Relaxed structures: amorphous Si77Al13La10 oxide

A learned potential made each cell by melting and quenching, and DFT then relaxed it at 0 K.

A cell of the glass, with its volume free (Al5La3O66Si27), relaxed in r2SCAN+rVV10:
101
Lattice="11.2626 0 0 0 11.2626 0 0 0 11.2626" pbc="T T T"
O 4.108 7.837 0.123
La 8.428 2.087 0.19
O 2.498 2.679 0.216
O 1.801 6.497 0.308
O 6.471 0.999 0.522
Si 5.371 4.685 0.643
O 1.32 0.524 0.737
O 3.87 4.559 0.925
O 8.361 4.659 0.893
Si 4.986 0.628 0.971
Si 2.871 7.44 1.152
Si 11.16 11.248 1.167
O 10.73 8.06 1.261
O 1.992 8.79 1.455
O 9.949 0.904 1.728
Al 3.057 3.202 1.823
O 5.035 10.443 1.756
O 4.395 1.76 2.134
O 6.105 4.937 2.216
Si 7.809 5.273 2.25
O 8.083 6.841 2.184
Si 0.595 8.691 2.277
O 0.156 10.274 2.515
O 3.321 6.841 2.557
O 7.423 9.396 2.584
O 1.559 2.897 2.758
Si 6.025 10.15 2.986
Si 8.168 8.085 3.219
O 3.72 4.2 3.446
O 10.278 3.217 3.521
O 6.485 0.317 3.601
O 8.163 4.541 3.624
O 9.589 8.657 3.627
Si 5.275 4.415 3.72
O 0.754 7.884 3.665
Al 5.199 1.543 3.77
Si 0.543 2.811 3.936
O 5.263 9.19 4.035
La 9.463 11.052 4.004
O 6 3.051 4.058
Si 9.021 3.486 4.514
O 7.388 7.564 4.512
La 2.474 6.261 4.612
O 5.597 5.628 4.74
O 0.278 1.433 4.891
O 8.417 2.043 5.01
O 4.191 0.983 5.074
Al 10.855 8.17 5.057
O 0.972 3.661 5.327
O 10.02 6.673 5.37
Si 6.547 6.688 5.551
O 3.273 8.887 5.603
Si 4.886 9.058 5.598
O 10.25 9.667 5.763
O 9.37 4.197 5.888
O 0.989 8.043 6.232
O 8.188 11.062 6.155
Si 0.728 2.307 6.288
O 5.543 7.724 6.265
Si 7.793 1.347 6.425
Si 9.256 5.736 6.375
O 5.416 10.312 6.431
Si 4.928 0.605 6.457
O 7.633 6.009 6.541
O 6.222 1.579 6.563
O 3.207 5.97 6.722
Si 2.157 8.958 6.835
O 2.082 1.816 6.935
Al 9.257 9.993 7.158
O 1.894 10.495 7.281
O 10.904 2.321 7.451
O 4.092 0.682 7.84
O 8.455 1.857 7.792
O 9.995 5.732 7.815
Si 2.482 0.605 7.94
O 2.885 8.254 8.104
O 8.438 8.707 8.068
Si 3.097 6.629 8.166
O 10.113 11.095 8.159
Si 9.927 1.399 8.416
O 1.803 6.074 8.988
O 4.446 6.469 9.106
Si 9.611 5.349 9.304
O 1.942 0.889 9.426
Si 7.972 8.096 9.467
O 8.669 4.084 9.631
O 8.288 6.427 9.663
O 6.373 8.207 9.8
O 9.993 1.72 9.97
O 0.144 7.976 10.01
Si 0.893 6.519 10.234
O 10.87 5.489 10.292
Si 5.152 7.265 10.313
Al 7.485 4.993 10.582
O 8.853 8.644 10.699
Si 2.384 1.19 10.97
O 6.285 3.709 11.014
O 3.847 0.468 11.112
Si 10.427 8.737 11.07
O 6.005 6.069 11.154
O 10.683 10.312 11.2

A cell of the glass, with its volume free (Al4La4O66Si27), relaxed in r2SCAN+rVV10:
101
Lattice="11.2995 0 0 0 11.2995 0 0 0 11.2995" pbc="T T T"
O 10.673 10.364 0.006
Si 11.155 8.805 0.06
Si 8.449 7.816 0.408
O 10.068 7.774 0.643
Si 2.674 9.466 0.778
O 6.552 4.408 0.889
O 1.179 8.83 0.96
O 3.135 10.937 1.135
O 8.508 10.888 1.373
Si 10.105 11.028 1.381
Si 4.073 6.964 1.483
O 10.528 1.289 1.643
O 2.673 6.137 1.628
O 8.267 2.722 1.846
O 7.824 8.354 1.787
O 3.623 8.549 1.755
O 6.003 10.258 1.976
La 2.008 1.52 2.114
O 1.845 3.695 2.062
Si 7.518 9.891 2.21
Si 7.356 4.01 2.251
Si 9.598 2.242 2.64
O 10.742 10.151 2.604
Si 1.904 5.151 2.675
O 5.07 6.602 2.693
O 8.341 5.15 2.841
O 0.414 5.757 3.123
O 10.402 3.441 3.298
O 4.252 1.524 3.375
O 6.215 3.505 3.394
O 2.053 10.38 3.358
La 4.358 10.362 3.39
Al 10.019 5.152 3.474
O 9.079 1.235 3.779
O 7.932 10.102 3.792
Si 0.538 10.296 3.789
Si 5.523 2.169 4.114
O 2.688 5.174 4.144
O 0.25 0.522 4.384
O 6.55 0.915 4.351
Si 8.053 0.264 4.487
La 4.968 5.734 4.799
O 0.344 9.16 4.936
O 10.017 6.017 5.028
La 1.046 6.209 5.524
O 5.154 2.687 5.639
O 7.65 7.313 5.726
O 3.01 7.297 5.757
Si 0.478 0.874 5.948
O 8.594 0.163 6.011
O 2.082 0.855 6.18
Al 9.31 7.091 6.226
O 3.52 9.911 6.238
O 11.186 2.348 6.279
O 5.273 7.917 6.252
O 9.679 8.786 6.527
Si 11.141 9.399 6.506
O 6.645 9.941 6.453
Si 6.804 8.313 6.635
Si 3.766 8.348 6.685
O 11.141 10.987 6.84
O 5.836 5.288 6.901
Si 5.339 2.005 7.138
Si 3.002 11.226 7.15
Si 7.493 11.159 7.162
O 6.768 1.289 7.297
O 4.294 0.824 7.408
O 1.361 4.275 7.399
O 0.968 8.613 7.382
O 10.419 6.612 7.579
Si 0.166 3.122 7.662
O 7.27 8.069 8.175
O 5.172 3.118 8.272
O 10.15 3.853 8.265
Si 5.275 4.741 8.273
O 3.558 8.201 8.312
O 3.711 5.257 8.398
O 2.282 10.694 8.454
O 7.86 10.61 8.635
Si 2.192 4.932 8.721
O 0.738 2.097 8.761
O 1.45 6.378 8.843
Al 1.927 9.042 8.864
Si 11.174 6.813 8.979
Si 7.254 9.249 9.324
O 6.048 5.187 9.631
Si 9.908 4.281 9.841
O 0.21 8.307 9.784
O 5.736 9.309 9.817
O 1.965 3.99 9.989
O 10.426 5.828 10.024
Al 4.405 8.237 9.994
O 8.365 4.149 10.236
Si 0.993 2.679 10.292
O 8.29 8.875 10.491
O 2.878 9.048 10.477
O 10.841 3.32 10.747
Si 7.132 5.048 10.811
O 1.582 1.602 11.243
O 7.781 6.461 11.225
O 4.566 7.012 11.227

A cell of the glass, with its volume free (Al5La3O66Si27), relaxed in r2SCAN+rVV10:
101
Lattice="11.1538 0 0 0 11.1538 0 0 0 11.1538" pbc="T T T"
O 10.22 6.092 0.05
O 0.147 8.735 0.141
O 2.497 9.895 0.124
O 1.048 4.252 0.628
O 6.081 7.821 0.631
Si 10.327 9.883 0.673
O 3.567 4.557 0.833
Al 10.429 4.587 0.807
Si 2.173 5.358 0.941
Si 4.193 1.524 1.134
O 2.626 1.725 1.087
O 4.559 11.078 1.289
O 9.118 9.261 1.524
Si 3.278 10.058 1.526
O 11.041 11.047 1.594
O 6.133 5.232 1.659
Si 6.483 6.778 1.865
O 3.872 8.642 1.995
Al 4.741 4.336 2.134
O 1.993 6.167 2.344
O 8.021 7.028 2.251
O 4.897 2.428 2.393
O 10.177 4.816 2.508
O 10.403 2.313 2.713
Si 8.672 8.381 2.801
O 2.492 10.592 2.824
Si 10.665 0.754 2.929
O 5.694 7.301 3.186
O 6.758 0.737 3.314
O 9.295 0.157 3.486
Si 4.54 8.356 3.458
Si 10.239 3.676 3.593
O 3.917 4.896 3.571
Si 2.804 6.02 3.739
O 7.661 9.356 3.66
Si 5.685 1.843 3.808
O 9.871 7.918 3.785
Si 7.852 10.93 4.03
O 0.632 0.597 4.109
O 6.374 3.237 4.19
Si 1.709 10.563 4.226
O 3.385 7.482 4.271
O 4.926 9.62 4.324
O 0.907 9.151 4.387
O 8.92 3.735 4.546
O 0.376 3.672 4.605
O 4.737 1.215 4.919
O 1.772 5.855 4.991
Si 10.663 8.551 5.023
Si 7.454 3.981 5.139
O 6.944 5.54 5.216
O 2.674 10.522 5.544
Al 4.442 10.766 5.53
O 7.803 0.085 5.654
Si 1.086 4.553 5.73
O 9.816 9.731 5.705
O 0.047 7.654 6.215
Si 6.004 6.08 6.43
O 2.349 3.884 6.492
O 5.48 7.661 6.484
La 2.16 8.006 6.497
O 7.367 3.342 6.612
O 4.747 5.079 6.566
Si 8.7 10.322 6.685
O 0.016 5.102 6.783
O 5.127 10.165 7.098
O 7.653 9.199 7.228
Si 6.077 8.873 7.437
Si 3.45 4.636 7.462
O 6.954 6.181 7.703
O 2.823 6.109 7.921
O 9.527 10.993 7.919
Si 7.543 2.809 8.128
Si 10.86 5.435 8.332
O 6.747 1.456 8.384
O 9.135 2.605 8.392
O 9.267 5.477 8.517
O 3.696 3.713 8.721
Si 7.729 5.505 8.933
O 0.393 6.785 8.889
O 2.737 8.627 8.981
O 0.743 10.245 9.047
O 0.195 4.013 9.071
O 7.135 4.019 9.148
O 5.994 8.691 9.114
Si 10.528 11.115 9.195
O 3.114 0.21 9.255
O 11.107 1.485 9.485
Si 10.214 2.89 9.545
Al 3.027 6.93 9.49
La 5.436 0.212 9.559
Si 2.257 10.052 9.66
O 4.658 6.63 9.897
O 7.372 6.519 10.122
La 2.352 2.651 10.179
Si 6.009 7.395 10.221
O 9.7 10.64 10.505
Al 0.226 7.15 10.627
O 4.843 1.98 10.892
O 2.01 6.539 10.914
O 9.72 3.271 11.002

A cell of the glass, with its volume free (Al4La4O66Si27), relaxed in r2SCAN+rVV10:
101
Lattice="11.1354 0 0 0 11.1354 0 0 0 11.1354" pbc="T T T"
O 7.37 7.826 0.037
O 4.49 0.453 0.39
O 2.493 9.83 0.398
O 7.935 10.476 0.538
O 7.394 2.016 0.667
O 5.392 4.492 0.72
O 3.744 6.676 0.773
O 11.104 9.778 0.997
Si 7.685 8.988 1.145
O 0.248 2.741 1.233
Al 6.5 3.113 1.625
Si 4.321 5.437 1.65
Si 4.126 1.062 1.828
O 9.036 8.334 1.766
O 2.567 1.602 1.915
O 3.115 4.525 2.128
Si 10.491 8.865 2.169
O 6.445 9.044 2.164
O 5.113 2.292 2.294
Si 1.157 2.133 2.413
La 4.319 8.917 2.447
O 7.444 4.243 2.595
O 0.425 7.702 2.571
O 5.207 6.138 2.775
O 4.264 11.124 3.043
O 0.115 1.148 3.164
O 10.184 9.845 3.401
O 1.185 3.389 3.461
Al 6.699 5.573 3.539
La 9.596 3.547 3.712
Si 2.483 4.399 3.656
O 10.371 5.62 3.708
Si 0.433 6.67 3.858
O 1.879 5.888 3.951
O 7.498 7.076 3.955
Si 10.944 11.031 4.168
O 7.317 1.378 4.454
O 3.52 3.673 4.593
O 7.707 9.838 4.716
O 1.189 10.471 4.722
Si 7.064 8.356 4.822
La 4.983 1.796 4.851
O 6.211 4.573 4.899
O 5.392 8.436 4.857
O 9.741 0.489 5.111
Si 8.111 0.222 5.233
O 0.348 7.666 5.161
O 9.638 3.983 5.843
O 4.279 6.223 5.841
O 2.976 8.542 5.847
Al 1.337 9.067 5.752
Si 4.365 7.847 6.057
O 4.099 0.207 6.213
Si 5.33 5.018 6.157
O 7.524 7.889 6.353
O 7.79 0.332 6.841
O 4.768 3.669 6.877
La 9.979 7.405 7.135
O 0.353 9.551 7.081
Si 9.95 3.605 7.349
O 6.351 5.653 7.274
O 0.343 3.078 7.545
Si 6.617 7.221 7.545
O 5.207 8.035 7.47
Si 3.608 0.406 7.718
O 2.102 1.106 7.734
O 8.822 2.591 7.917
O 0.813 6.997 8.014
Si 8.589 0.988 8.097
O 10.094 0.41 8.179
O 9.886 4.999 8.26
O 4.623 1.548 8.358
Si 4.354 3.114 8.352
Si 10.778 10.094 8.43
Si 1.506 2.418 8.45
O 2.791 3.439 8.653
O 7.695 7.225 8.727
O 9.672 8.974 8.722
O 3.627 10.371 8.808
O 5.393 3.729 9.416
O 2.998 7.05 9.404
O 7.736 0.749 9.454
Si 1.393 6.85 9.471
O 0.704 10.318 9.642
Si 10.4 5.121 9.831
O 0.876 2.105 9.915
O 5.324 6.339 9.888
O 0.851 5.381 10.016
Si 8.046 6.737 10.235
Si 5.907 4.914 10.313
O 7.473 5.197 10.441
O 9.627 6.448 10.371
Si 4.172 7.323 10.447
O 9.979 3.732 10.517
Al 3.865 10.309 10.506
O 0.917 7.887 10.62
O 4.716 8.779 10.806
Si 10.781 2.38 10.913
Si 8.149 0.815 11.029
Si 1.029 9.46 10.964
O 9.751 1.161 11.069

A cell of the glass, with its volume free (Al5La3O66Si27), relaxed in r2SCAN+rVV10:
101
Lattice="11.5211 0 0 0 11.5211 0 0 0 11.5211" pbc="T T T"
Si 7.51 11.384 0.024
O 0.018 8.58 0.096
Si 7.852 4.857 0.437
O 6.572 1.05 0.517
O 9.135 7.619 0.546
O 7.56 3.327 0.921
O 4.316 4.677 0.927
O 8.112 10.45 1.113
O 11.295 2.826 1.219
O 1.809 10.078 1.17
Si 6.647 2.199 1.645
O 2.413 2.966 1.643
O 8.074 5.646 1.81
O 5.111 2.547 2.002
Si 3.865 3.575 2.003
Si 8.482 7.2 1.986
Si 0.939 2.663 2.288
O 7.277 8.127 2.414
Al 7.463 9.837 2.609
Al 1.552 11.01 2.551
O 5.885 10.598 2.657
O 1.003 1.166 2.915
O 7.4 1.737 3.007
O 9.653 7.198 3.092
O 3.141 11.252 3.286
O 3.655 4.149 3.523
O 0.642 3.663 3.571
O 0.131 10.47 3.609
Si 4.726 11.07 3.641
O 8.852 10.078 3.692
O 5.242 0.974 4.295
Si 10.268 10.018 4.396
Si 6.743 1.585 4.498
O 11.323 6.104 4.592
Si 10.012 7.112 4.649
Si 0.35 4.62 4.831
O 4.683 9.932 4.816
O 6.661 3.148 5.076
Si 3.217 3.963 5.051
O 10.632 8.562 5.059
La 1.037 0.386 5.355
O 1.898 4.877 5.438
O 7.6 0.678 5.496
O 2.863 2.4 5.503
O 8.745 6.746 5.596
O 1.976 9.711 5.562
O 10.261 11.092 5.701
O 10.84 3.918 5.847
Si 3.536 9.966 5.93
O 4.462 4.431 5.981
O 3.406 0.037 6.387
Si 5.737 3.473 6.357
Al 8.935 0.436 6.524
La 1.791 7.394 6.578
Si 3.672 1.573 6.722
O 5.18 1.985 6.712
O 3.894 8.772 6.933
O 9.575 1.931 7.068
Si 8.136 7.167 7.091
O 6.655 7.764 7.107
Si 10.657 3.089 7.228
O 0.608 2.342 7.286
O 11.297 6.695 7.253
O 9.187 8.333 7.626
O 6.336 3.901 7.768
O 5.776 10.433 7.827
Al 5.399 8.695 7.877
O 1.346 0.045 7.952
O 3.008 1.974 8.143
O 8.312 5.914 8.085
O 0.144 9.102 8.101
Si 10.617 7.784 8.172
O 8.299 11.235 8.219
Si 1.46 1.642 8.506
O 10.378 3.932 8.583
O 2.441 7.109 8.615
Si 6.63 11.345 8.765
O 6.286 1.38 8.932
Si 0.555 10.472 8.85
Si 6.455 2.99 9.14
O 10.725 11.368 9.092
Al 8.901 4.765 9.177
O 4.771 8.237 9.418
O 7.982 3.263 9.533
Si 9.271 10.922 9.572
O 10.428 7.236 9.702
Si 3.479 7.368 9.819
O 0.878 1.964 9.922
O 1.432 10.197 10.139
O 5.301 3.504 10.175
O 4.051 5.895 10.244
O 9.386 9.482 10.227
O 6.817 10.678 10.241
O 8.857 0.512 10.718
La 10.357 2.571 10.802
Si 5.032 4.908 11
O 9.157 4.892 10.964
Si 10.116 8.204 10.973
O 2.643 8.055 11.082
O 6.549 5.479 11.202
Si 1.527 9.172 11.418

A cell of the glass, with its volume free (Al4La4O66Si27), relaxed in r2SCAN+rVV10:
101
Lattice="11.2856 0 0 0 11.2856 0 0 0 11.2856" pbc="T T T"
O 2.945 10.756 0.019
O 7.806 6.268 0.113
Al 1.727 7.259 0.073
O 0.535 8.479 0.218
O 10.272 2.303 0.445
O 3.854 3.6 0.442
O 6.597 0.005 0.602
Si 11.037 9.816 0.578
Si 9.224 5.803 0.743
Si 1.969 0.455 0.847
Si 6.553 1.573 1.011
O 5.996 8.721 1.019
O 1.889 6.106 1.321
O 0.706 10.883 1.38
O 9.076 4.368 1.469
O 9.75 9.518 1.522
O 7.984 1.976 1.668
Si 9.369 2.794 1.679
O 9.553 6.889 1.845
La 3.754 5.316 1.861
O 2.809 1.081 2.06
O 5.407 1.819 2.109
Si 9.29 8.321 2.507
Si 6.187 8.504 2.599
Si 4.05 1.616 2.947
O 7.755 8.585 2.946
O 10.226 2.54 3.05
O 5.64 6.985 2.967
O 5.289 9.585 3.349
O 3.569 3.05 3.547
O 10.214 8.193 3.811
O 4.432 0.638 4.157
O 5.274 4.748 4.237
O 7.601 5.83 4.248
O 2.79 9.908 4.224
O 2.813 5.347 4.402
Si 6.013 6.192 4.388
Si 10.61 3.07 4.527
Si 4.376 10.334 4.463
O 9.972 4.621 4.605
Si 3.833 4.132 4.748
O 7.829 3.254 5.123
O 0.812 3.368 5.053
Si 8.426 4.786 5.133
O 0.171 10.029 5.051
Si 10.274 8.931 5.245
Si 1.711 10.409 5.34
La 0.912 5.808 5.58
O 1.851 0.681 5.674
O 10.014 2.079 5.711
O 5.569 7.008 5.659
O 8.897 9.554 5.687
O 4.842 9.968 5.933
O 7.673 0.726 6.233
Si 8.408 2.118 6.193
O 3.81 3.539 6.244
O 10.717 7.698 6.238
O 8.539 5.3 6.667
O 2.107 9.513 6.658
Al 8.141 10.479 6.927
La 1.329 2.214 7.094
O 2.199 7.009 7.202
La 4.668 8.246 7.289
O 6.233 4.385 7.358
O 1.703 4.516 7.615
O 8.411 2.868 7.65
Al 4.601 4.108 7.746
Si 7.762 4.358 7.767
O 6.993 9.38 7.788
Al 10.474 7.508 7.977
O 9.401 10.863 8.1
Si 1.507 9.55 8.152
Si 2.402 5.831 8.27
O 10.793 5.807 8.306
O 0.817 11.036 8.341
O 3.99 5.66 8.392
O 0.399 8.543 8.649
O 8.996 7.865 8.705
Si 7.598 8.499 9.014
O 2.9 9.451 8.995
O 4.413 3.06 9.121
Si 10.598 11.228 9.05
O 10.772 1.579 9.231
O 7.965 4.93 9.258
O 6.52 7.234 9.276
Si 0.067 5.316 9.722
O 1.585 6.111 9.79
O 0.413 3.764 9.96
Si 6.932 5.861 10.103
O 5.087 9.816 10.189
O 7.647 9.399 10.367
Si 3.526 9.495 10.506
O 10.538 10.587 10.52
Si 0.076 2.309 10.57
Si 4.959 3.48 10.583
O 5.637 5.023 10.572
O 6.202 2.482 11.007
O 10.441 5.804 10.951
O 1.428 1.597 11.093
O 3.279 8.048 11.144
Si 6.359 9.858 11.211
